Relaxed crystal structures

LiYP2Se6 (P-31c), relaxed in r2SCAN+D4:
{"group": "P-31c", "cell": {"a": 6.575, "c": 13.64}, "sites": [["Y", "2a", 0, 0, 0.25], ["Li", "2d", "2/3", "1/3", 0.25], ["P", "4f", "1/3", "2/3", 0.1681], ["Se", "12i", 0.3396, 0.3509, 0.1217]]}

ThP2Se6 (P42/m), relaxed in r2SCAN+D4:
{"group": "P4_2/m", "cell": {"a": 7.116, "c": 10.409}, "sites": [["Th", "2e", 0, 0, 0.25], ["P", "4j", 0.6466, 0.9393, 0], ["Se", "4j", 0.828, 0.1903, 0], ["Se", "8k", 0.6728, 0.7724, 0.1737]]}

LiLaP2Se6 (R3), relaxed in r2SCAN+D4:
{"group": "R3", "cell": {"a": 6.719, "c": 20.302}, "sites": [["La", "3a", 0, 0, 0.1667], ["Li", "3a", 0, 0, 0.7898], ["P", "3a", 0, 0, 0.4248], ["P", "3a", 0, 0, 0.5349], ["Se", "9b", 0.66, 0.6969, 0.06], ["Se", "9b", 0.4134, 0.4011, 0.2307]]}

LiYP2Se6 (R3), relaxed in r2SCAN+D4:
{"group": "R3", "cell": {"a": 6.57, "c": 20.398}, "sites": [["Y", "3a", 0, 0, 0.1667], ["Li", "3a", 0, 0, 0.8264], ["P", "3a", 0, 0, 0.4425], ["P", "3a", 0, 0, 0.5519], ["Se", "9b", 0.6537, 0.6691, 0.0779], ["Se", "9b", 0.3521, 0.3569, 0.2493]]}
